Computed properties of BaSbAsBi (Cm)

This crystal was modelled from BaAs2P (C2/m; itself a constructed crystal) by replacing P by Bi, then replacing 50% of the As by Sb in an ordered pattern.

Method
Structure relaxed by r2SCAN in our DFT code. Also run on that structure: the hybrid HSE06 (VASP). Relaxed separately: PBEsol (our DFT code) and the machine-learned potential PET-OMat-S.

Computing times, on virtual CPUs of a shared AMD EPYC server
Method | k-points | One run
r2SCAN (our DFT code) | 6×6×8 | 2.3 min on 2 CPUs
PBEsol (our DFT code) | 6×6×8 | 2.9 min on 1 CPU
r2SCAN+D3(BJ)-ATM (our DFT code) | 6×6×8 | 2.1 min on 2 CPUs
TASK (VASP) | 6×6×8 | not given
HSE06 (VASP) | 3×3×5 | not given
CAM-B3LYP (VASP) | 2×2×3 | not given
PET-OMat-S | n/a | under 1 s on 1 CPU
One run is the wall time to compute the 8-atom cell from scratch, at fixed geometry with those k-points, plus any analysis of its bands, orbitals and charges, which differs between methods. Semilocal runs correct the energies, forces and stresses of CAM-B3LYP (VASP) for a coarse k-mesh, and a single run's time leaves them out.

Spin-orbit coupling is left out of the properties listed below, though the crystal holds Bi and Sb.

Structure
The crystal is monoclinic (Cm). Its primitive cell in POSCAR format:
BaSbAsBi
1.0
6.4976 -4.314 0.0979
6.4976 4.314 0.0979
-2.1184 0 4.9276
Bi As Sb Ba
2 2 2 2
Direct
0.3754 0.3754 0.9465
0.6136 0.6136 0.0253
0.861 0.3533 0.7115
0.3533 0.861 0.7115
0.1466 0.6742 0.3098
0.6742 0.1466 0.3098
0.1563 0.1563 0.2708
0.8196 0.8196 0.7147

Properties
Method | Band gap (eV) | Formation energy (eV/atom) | Volume per atom (Å³) | Bulk modulus (GPa)
r2SCAN | 0.13 | −0.622 | 34.75 | n/a
HSE06 | 0.36 | n/a | n/a | n/a
PBEsol | 0.00 | −0.491 | 32.45 | n/a
PET-OMat-S | n/a | −0.453 | 35.27 | 25

CAM-B3LYP typically makes a semiconductor's gap 2.5 eV too wide. The hybrid CAM-B3LYP in the program VASP disagrees on the band gap, giving 2.85 eV.

Stability
At 0 K, r2SCAN finds no imaginary vibration at the zone centre, though PET-OMat-S finds a vibration that is very soft or unstable. Its r2SCAN energy of mixing from BaAs2Bi and BaSb2Bi in the C2/m structure is +7 meV/atom.